Relaxed structures from a DFT study of Si on Ga's site at the Ga core of the 90° Shockley partial in GaAs (F-43m)

They can include metastable forms and reference structures, such as a clean host or a free molecule. Learned potentials proposed many of the starting structures, and made any amorphous part.

The defect in the dipole's cell (As288Ga287Si, charge -1), relaxed in r2SCAN:
576
Lattice="19.6274 -19.6999 0.0151 21.968 19.6999 -0.0305 0 0 16.0337" pbc="T T T"
Ga 22.714 -15.989 0.012
As 15.673 -13.534 0.008
As 22.619 -13.534 0.009
Ga 17.992 -12.712 0.012
Ga 24.897 -12.667 0.005
As 10.974 -10.267 0.019
As 17.964 -10.253 0.011
As 24.877 -10.228 0.005
Ga 20.282 -9.435 0.011
As 20.316 -6.98 0.016
As 27.202 -6.984 0.007
Ga 22.632 -6.153 0.012
Ga 29.505 -6.185 0.02
Ga 8.6 -6.119 0.018
Ga 15.7 -6.147 0.005
As 8.509 -3.652 0.018
As 15.827 -3.689 0.004
As 22.743 -3.702 0.019
As 29.544 -3.744 0.011
Ga 3.813 -2.866 0.012
Ga 18.19 -2.874 0.011
Ga 25.057 -2.864 0.006
As 18.523 -0.43 0.015
As 25.314 -0.422 0.03
Ga 1.124 0.418 0.016
Ga 7.883 0.43 0.048
Ga 20.846 0.417 0.001
As 28.128 2.814 0.009
As 35.439 2.819 -0.008
As 21.142 2.865 0.009
As 14.364 2.992 0.005
Ga 16.651 3.749 0.007
Ga 23.48 3.696 0.008
Ga 37.743 3.706 -0.018
As 30.589 6.068 0.014
As 16.712 6.181 0.008
As 23.586 6.156 0.005
Ga 32.921 6.934 -0.01
Ga 19.009 6.989 0.001
Ga 25.917 6.973 0.008
As 12.132 9.414 -0.016
As 19.026 9.434 -0.001
As 25.949 9.438 -0.001
Ga 14.432 10.208 0.019
Ga 21.324 10.262 -0.008
Ga 28.277 10.256 0.005
As 14.406 12.642 0.048
As 21.284 12.717 -0.017
As 28.251 12.726 -0.009
Ga 16.689 13.468 -0.018
Ga 23.586 13.542 -0.016
As 23.48 15.998 -0.028
Ga 18.854 16.796 -0.025
As 3.471 -0.411 0.07
Ga 30.541 3.56 0.054
Ga 31.849 -3.012 0.158
Ga 13.908 0.609 0.276
As 32.365 -0.621 0.589
Ga 11.661 0.622 1.283
As 34.675 -0.603 1.72
As 12.234 -3.56 1.848
Ga 12.171 -6.051 1.941
As 28.691 -0.454 1.944
As 10.967 2.928 1.896
Ga 8.703 7.012 1.943
As 16.981 -16.818 2.005
Ga 19.28 -15.984 2.013
As 19.166 -13.532 2.013
As 26.042 -13.497 1.992
Ga 14.458 -12.754 2.013
Ga 21.469 -12.71 2.013
As 14.459 -10.268 2.01
As 21.436 -10.257 2.012
As 28.308 -10.258 1.987
Ga 30.618 -9.501 2.002
Ga 9.812 -9.399 2.025
Ga 16.793 -9.438 2.018
Ga 23.738 -9.425 2.013
As 30.607 -7.079 2.005
As 16.832 -6.969 2.027
As 23.767 -6.977 2.014
As 9.827 -6.901 2.017
Ga 19.17 -6.157 2.022
Ga 26.074 -6.162 2.008
As 5.031 -3.669 2.022
As 19.29 -3.698 2.034
As 26.159 -3.712 2.008
Ga 35.1 -3.011 1.98
Ga 21.627 -2.864 2.024
Ga 28.467 -2.912 2.011
Ga 14.682 -2.813 1.987
As 21.887 -0.413 2.043
Ga 17.497 0.407 2.047
Ga 24.218 0.429 2.016
Ga 39.303 0.43 1.97
As 4.231 2.874 2
As 17.717 2.863 2.013
As 24.617 2.871 2.018
Ga 34.136 3.553 1.991
Ga 20.024 3.693 2.016
Ga 27 3.672 2.013
Ga 6.475 3.768 1.975
Ga 13.211 3.825 1.976
As 20.13 6.149 2.007
As 27.078 6.144 2.015
As 34.09 6.062 1.987
As 13.271 6.24 2.004
Ga 29.433 6.926 2.025
Ga 15.579 6.983 2.011
Ga 22.441 6.982 2.008
As 15.585 9.415 2.017
As 22.475 9.442 2
As 29.461 9.422 2.007
Ga 17.875 10.239 2.004
Ga 24.79 10.27 2.001
As 17.838 12.684 1.995
As 24.764 12.732 1.992
Ga 20.121 13.521 1.989
Ga 27.082 13.568 1.998
As 20.017 15.972 1.975
Ga 22.293 16.814 1.976
As 21.987 19.273 1.981
Ga 32.893 -6.293 2.091
Ga 7.348 -2.793 2.068
As 15.206 -0.405 2.077
Ga 4.662 0.429 2.062
As 31.687 2.746 2.102
As 32.854 -3.867 2.181
As 7.055 -0.335 2.2
Ga 30.969 0.364 2.337
As 11.736 -0.363 3.616
Ga 35.717 0.401 3.829
Ga 11.179 -2.752 3.913
As 38.109 -0.429 3.905
Ga 27.641 0.383 3.945
Ga 9.85 3.811 3.927
As 9.847 6.239 3.941
As 20.437 -16.824 4.016
Ga 22.723 -15.99 4.023
As 15.67 -13.544 4.013
As 22.616 -13.541 4.016
Ga 17.991 -12.719 4.015
Ga 24.904 -12.712 4.013
As 10.976 -10.268 4.023
As 17.967 -10.259 4.017
As 24.864 -10.27 4.013
Ga 27.161 -9.472 3.998
Ga 13.296 -9.391 4.004
Ga 20.286 -9.439 4.017
As 20.324 -6.983 4.021
As 27.158 -7.043 4.009
As 13.316 -6.897 3.985
Ga 29.469 -6.327 4.009
Ga 22.64 -6.152 4.018
Ga 15.673 -6.113 4.029
Ga 8.669 -6.008 4.027
As 29.451 -3.917 3.998
As 36.241 -3.763 4
As 22.755 -3.699 4.021
As 15.766 -3.646 4.043
As 8.697 -3.498 4.033
Ga 3.791 -2.878 4.016
Ga 18.15 -2.854 4.037
Ga 25.074 -2.873 4.013
As 3.461 -0.421 4.015
As 25.324 -0.42 4.014
Ga 1.141 0.423 3.995
As 28.138 2.82 4.037
As 35.414 2.847 3.976
As 14.281 2.869 3.962
As 21.143 2.869 4.025
As 7.569 3.002 3.993
Ga 16.582 3.678 4.009
Ga 23.48 3.705 4.019
Ga 37.744 3.694 3.97
As 16.685 6.13 4.011
As 23.592 6.167 4.014
Ga 32.932 6.933 4
Ga 12.139 7.023 4.006
Ga 18.986 6.958 4.01
Ga 25.925 6.991 4.012
As 12.131 9.446 4.01
As 19.016 9.409 4.003
As 25.967 9.461 4.005
Ga 14.444 10.196 4.027
Ga 21.314 10.247 4.004
Ga 28.3 10.295 4.003
As 21.278 12.702 3.994
As 28.306 12.782 3.995
Ga 16.691 13.489 4.002
Ga 23.577 13.531 3.993
As 23.466 15.985 3.982
Ga 18.858 16.818 3.966
As 18.479 -0.409 4.111
Ga 14.036 0.397 4.054
Ga 20.82 0.42 4.072
Ga 30.564 3.589 4.105
As 30.59 6.085 4.057
As 14.428 12.62 4.052
Ga 31.669 -3.049 4.187
Ga 8.069 0.617 4.3
As 31.144 -0.644 4.671
Ga 10.308 0.61 5.324
As 28.883 -0.617 5.796
As 34.813 -0.474 5.879
Ga 39.261 0.418 5.926
As 10.941 2.93 5.902
As 16.957 -16.826 6.01
Ga 19.265 -15.997 6.018
As 19.158 -13.54 6.022
As 26.042 -13.497 6.029
Ga 14.499 -12.704 6.017
Ga 21.465 -12.719 6.023
As 21.431 -10.264 6.023
As 28.31 -10.251 6.004
As 14.478 -10.23 6.008
Ga 30.613 -9.473 6.03
Ga 9.813 -9.399 6.027
Ga 16.81 -9.423 6.019
Ga 23.734 -9.437 6.018
As 16.849 -6.963 6.018
As 23.759 -6.989 6.023
As 30.605 -7.049 6.037
As 9.824 -6.904 6.028
Ga 19.186 -6.151 6.025
Ga 26.068 -6.194 6.02
Ga 12.167 -6.053 6.01
As 5.002 -3.702 6.013
As 19.313 -3.697 6.026
As 26.135 -3.749 6.025
As 12.219 -3.563 6.007
Ga 28.442 -3.019 5.994
Ga 21.654 -2.863 6.031
Ga 35.082 -2.937 5.984
Ga 7.303 -2.815 6.015
As 21.971 -0.416 6.048
Ga 24.3 0.431 6.04
As 4.23 2.88 6.013
As 17.687 2.861 6.025
As 24.618 2.879 6.027
Ga 13.231 3.722 5.973
Ga 20.01 3.686 6.024
Ga 26.982 3.688 6.018
Ga 34.227 3.674 6.019
Ga 6.489 3.766 6.019
As 20.122 6.145 6.018
As 34.15 6.144 6.003
As 13.258 6.168 5.995
As 27.075 6.155 6.02
Ga 8.705 7.015 5.962
Ga 15.561 6.954 6.013
Ga 22.436 6.974 6.017
Ga 29.42 6.966 6.035
As 15.583 9.389 6.022
As 22.47 9.433 6.01
As 29.454 9.447 6.015
Ga 17.874 10.222 6.005
Ga 24.785 10.256 6.009
As 17.845 12.667 5.994
As 24.753 12.716 5.999
Ga 20.122 13.529 5.994
Ga 27.067 13.542 5.994
As 20.018 15.986 5.974
Ga 22.296 16.827 5.983
As 21.995 19.287 5.967
Ga 32.906 -6.292 6.063
As 32.873 -3.865 6.113
Ga 14.628 -2.782 6.068
As 6.75 -0.404 6.098
Ga 4.474 0.418 6.056
Ga 17.293 0.42 6.101
As 31.905 2.807 6.11
As 14.894 -0.33 6.217
Ga 32.554 0.407 6.341
As 10.2 -0.38 7.638
Ga 10.81 -2.769 7.913
Ga 35.919 0.368 7.883
Ga 9.861 3.79 7.909
As 20.429 -16.824 8.027
Ga 22.715 -15.992 8.026
As 15.675 -13.534 8.024
As 22.622 -13.535 8.028
Ga 17.994 -12.711 8.028
Ga 24.903 -12.674 8.022
As 10.979 -10.252 8.034
As 17.968 -10.249 8.027
As 24.88 -10.233 8.024
Ga 13.308 -9.409 8.019
Ga 20.288 -9.43 8.028
Ga 27.183 -9.427 8.011
As 20.328 -6.973 8.032
As 27.206 -6.984 8.027
As 13.346 -6.928 8
Ga 29.513 -6.192 8.042
Ga 8.593 -6.118 8.033
Ga 15.699 -6.137 8.026
Ga 22.648 -6.146 8.032
As 36.242 -3.792 7.97
As 8.504 -3.658 8.034
As 15.824 -3.68 8.023
As 22.775 -3.689 8.035
As 29.562 -3.743 8.039
Ga 3.813 -2.865 8.028
Ga 18.189 -2.867 8.035
Ga 25.106 -2.862 8.038
As 18.517 -0.422 8.043
As 25.513 -0.421 7.975
As 38.232 -0.437 7.959
Ga 1.119 0.418 8.041
Ga 20.854 0.416 8.038
Ga 27.92 0.401 7.981
As 35.44 2.815 8.005
As 7.627 2.882 7.995
As 21.142 2.867 8.03
As 28.19 2.851 7.996
As 14.351 2.999 8.014
Ga 23.481 3.698 8.033
Ga 37.744 3.703 7.997
Ga 16.639 3.751 8.027
As 30.601 6.106 8.028
As 9.839 6.218 7.96
As 16.709 6.184 8.025
As 23.584 6.157 8.025
Ga 12.137 6.995 7.994
Ga 19.005 6.992 8.02
Ga 25.918 6.967 8.028
Ga 32.938 6.953 8.009
As 12.132 9.422 8.009
As 19.024 9.437 8.017
As 25.948 9.433 8.017
Ga 14.44 10.19 8.023
Ga 21.322 10.265 8.012
Ga 28.274 10.255 8.023
As 14.419 12.616 8.043
As 21.283 12.719 8.002
As 28.247 12.723 8.008
Ga 16.692 13.467 7.99
Ga 23.585 13.544 8.002
As 23.479 16 7.991
Ga 18.858 16.799 7.978
As 3.468 -0.412 8.102
Ga 7.914 0.404 8.071
Ga 30.594 3.617 8.069
Ga 31.879 -3.027 8.167
Ga 13.875 0.621 8.317
As 32.442 -0.638 8.572
Ga 11.617 0.647 9.326
As 34.708 -0.623 9.755
As 12.226 -3.536 9.886
As 10.963 2.962 9.9
As 16.975 -16.82 10.023
Ga 19.275 -15.984 10.03
As 19.166 -13.531 10.029
As 26.046 -13.506 10.013
Ga 14.467 -12.744 10.029
Ga 21.47 -12.707 10.028
As 14.466 -10.259 10.025
As 21.442 -10.253 10.029
As 28.305 -10.251 10.013
Ga 30.612 -9.487 10.026
Ga 9.816 -9.396 10.044
Ga 16.8 -9.432 10.034
Ga 23.744 -9.418 10.03
As 30.601 -7.064 10.042
As 16.842 -6.963 10.04
As 23.781 -6.968 10.033
As 9.827 -6.898 10.032
Ga 19.182 -6.15 10.038
Ga 26.089 -6.147 10.032
Ga 12.17 -6.035 9.973
As 5.029 -3.667 10.041
As 19.314 -3.691 10.045
As 26.203 -3.695 10.041
Ga 35.124 -3.032 9.99
Ga 21.658 -2.856 10.04
Ga 14.68 -2.815 10.01
As 21.991 -0.41 10.031
As 28.852 -0.443 10.045
Ga 24.373 0.413 10.013
Ga 39.276 0.425 9.984
As 4.234 2.874 10.018
As 17.714 2.866 10.03
As 24.649 2.867 10.024
Ga 34.149 3.571 10.008
Ga 20.023 3.697 10.034
Ga 27.031 3.651 10.044
Ga 6.483 3.754 9.968
Ga 13.211 3.839 9.984
As 27.093 6.129 10.024
As 34.104 6.076 10.004
As 20.128 6.153 10.025
As 13.271 6.251 10.02
Ga 8.7 7.021 9.963
Ga 15.58 6.99 10.028
Ga 22.44 6.983 10.027
As 15.583 9.421 10.037
As 22.474 9.443 10.019
As 29.464 9.426 10.025
Ga 17.873 10.244 10.02
Ga 24.789 10.269 10.018
As 17.833 12.689 10.012
As 24.763 12.733 10.01
Ga 20.117 13.525 10.006
Ga 27.081 13.568 10.014
As 20.008 15.976 9.989
Ga 22.285 16.816 9.991
As 21.967 19.273 9.997
Ga 32.908 -6.339 10.081
As 32.903 -3.937 10.149
Ga 28.525 -2.894 10.066
Ga 7.347 -2.792 10.079
As 15.18 -0.403 10.106
Ga 4.665 0.43 10.093
Ga 17.481 0.41 10.072
As 31.72 2.795 10.104
Ga 29.441 6.933 10.05
As 7.071 -0.331 10.236
Ga 31.18 0.394 10.342
As 11.699 -0.326 11.724
As 38.099 -0.431 11.933
Ga 35.703 0.392 11.874
Ga 9.844 3.824 11.909
As 20.435 -16.821 12.032
Ga 22.722 -15.983 12.035
As 15.671 -13.548 12.029
As 22.616 -13.534 12.033
Ga 17.99 -12.72 12.032
Ga 24.904 -12.703 12.025
As 10.98 -10.267 12.04
As 17.97 -10.259 12.033
As 24.871 -10.258 12.031
Ga 13.3 -9.394 12.02
Ga 20.289 -9.436 12.033
Ga 27.167 -9.447 12.022
As 20.333 -6.98 12.036
As 27.174 -7.015 12.037
As 13.323 -6.9 12
Ga 29.472 -6.241 12.042
Ga 15.681 -6.116 12.043
Ga 22.65 -6.143 12.037
Ga 8.669 -6.023 12.045
As 36.238 -3.768 12.028
As 22.78 -3.692 12.038
Ga 3.784 -2.879 12.031
Ga 18.165 -2.855 12.044
Ga 25.105 -2.859 12.05
Ga 11.146 -2.757 11.952
As 3.446 -0.422 12.03
As 25.428 -0.417 12.044
Ga 1.125 0.424 12.01
As 35.404 2.842 12
As 14.286 2.878 11.97
As 21.157 2.868 12.031
As 7.572 3.013 12.015
Ga 16.591 3.687 12.026
Ga 23.498 3.693 12.031
Ga 37.735 3.688 11.99
As 16.682 6.138 12.031
As 9.848 6.245 11.965
As 23.599 6.159 12.024
Ga 32.935 6.934 12.018
Ga 12.141 7.028 12.022
Ga 18.985 6.962 12.028
Ga 25.932 6.979 12.024
As 12.13 9.45 12.03
As 19.012 9.413 12.021
As 25.97 9.453 12.017
Ga 21.311 10.249 12.022
Ga 28.301 10.29 12.022
As 21.273 12.705 12.011
As 28.304 12.778 12.013
Ga 16.685 13.486 12.022
Ga 23.573 13.531 12.01
As 23.458 15.986 11.999
Ga 18.851 16.818 11.987
As 29.519 -3.829 12.068
As 15.78 -3.649 12.052
As 8.683 -3.51 12.051
Ga 31.801 -3.024 12.126
As 18.512 -0.411 12.104
Ga 27.798 0.343 12.133
Ga 14.044 0.417 12.095
Ga 20.863 0.416 12.051
As 28.162 2.813 12.068
Ga 30.571 3.585 12.127
As 30.599 6.084 12.075
Ga 14.442 10.2 12.051
As 14.421 12.622 12.076
Ga 8.062 0.644 12.347
As 31.47 -0.683 12.436
Si 10.317 0.646 13.388
Ga 39.255 0.414 13.949
As 10.921 2.908 13.898
As 16.953 -16.828 14.029
Ga 19.261 -15.997 14.035
As 19.157 -13.539 14.039
As 26.039 -13.486 14.044
Ga 14.494 -12.714 14.032
Ga 21.463 -12.715 14.039
As 21.433 -10.259 14.04
As 14.478 -10.241 14.022
As 28.311 -10.248 14.023
Ga 30.611 -9.46 14.046
Ga 9.814 -9.406 14.045
Ga 16.809 -9.43 14.035
Ga 23.735 -9.424 14.033
As 16.851 -6.97 14.032
As 23.768 -6.976 14.043
As 9.826 -6.91 14.046
Ga 19.186 -6.156 14.037
Ga 26.075 -6.154 14.041
Ga 12.173 -6.072 14.025
As 4.998 -3.703 14.029
As 19.314 -3.702 14.036
As 12.239 -3.578 14.008
Ga 21.653 -2.867 14.037
Ga 35.087 -2.935 14.022
Ga 7.303 -2.828 14.032
Ga 28.465 -2.826 14.037
As 34.853 -0.476 13.955
As 21.965 -0.421 14.043
Ga 24.29 0.42 14.031
As 4.227 2.887 14.027
As 17.698 2.861 14.036
As 24.625 2.871 14.041
Ga 13.256 3.696 13.995
Ga 20.021 3.683 14.031
Ga 26.994 3.687 14.047
Ga 34.205 3.66 14.041
Ga 6.481 3.78 14.04
As 13.244 6.147 14.012
As 20.126 6.143 14.03
As 34.145 6.133 14.021
As 27.076 6.155 14.036
Ga 15.552 6.949 14.037
Ga 8.704 7.019 13.983
Ga 22.442 6.971 14.028
As 22.472 9.431 14.023
As 29.456 9.44 14.033
Ga 17.867 10.219 14.025
Ga 24.787 10.254 14.021
As 17.837 12.664 14.016
As 24.753 12.714 14.012
Ga 20.115 13.527 14.013
Ga 27.068 13.54 14.011
As 20.01 15.985 13.997
Ga 22.289 16.825 14.002
As 21.988 19.286 13.986
As 30.604 -7.036 14.052
Ga 32.902 -6.27 14.092
As 32.874 -3.849 14.138
As 26.18 -3.714 14.056
Ga 14.651 -2.788 14.077
As 28.99 -0.464 14.086
As 6.755 -0.41 14.11
Ga 4.469 0.428 14.057
Ga 17.329 0.417 14.1
As 31.888 2.777 14.131
Ga 29.422 6.955 14.055
As 15.572 9.39 14.05
As 14.932 -0.338 14.225
Ga 32.559 0.373 14.286
As 10.185 -0.366 15.595
Ga 10.828 -2.801 15.895
Ga 27.659 0.355 15.914
Ga 35.95 0.385 15.92
As 20.429 -16.824 16.041
Ga 13.305 -9.428 16.031
Ga 27.181 -9.424 16.027
As 13.35 -6.95 16.011
As 36.236 -3.795 16.008
As 38.248 -0.439 15.996
As 7.606 2.897 16.019
Ga 9.852 3.764 15.959
As 9.843 6.198 15.97
Ga 12.139 6.986 16.014
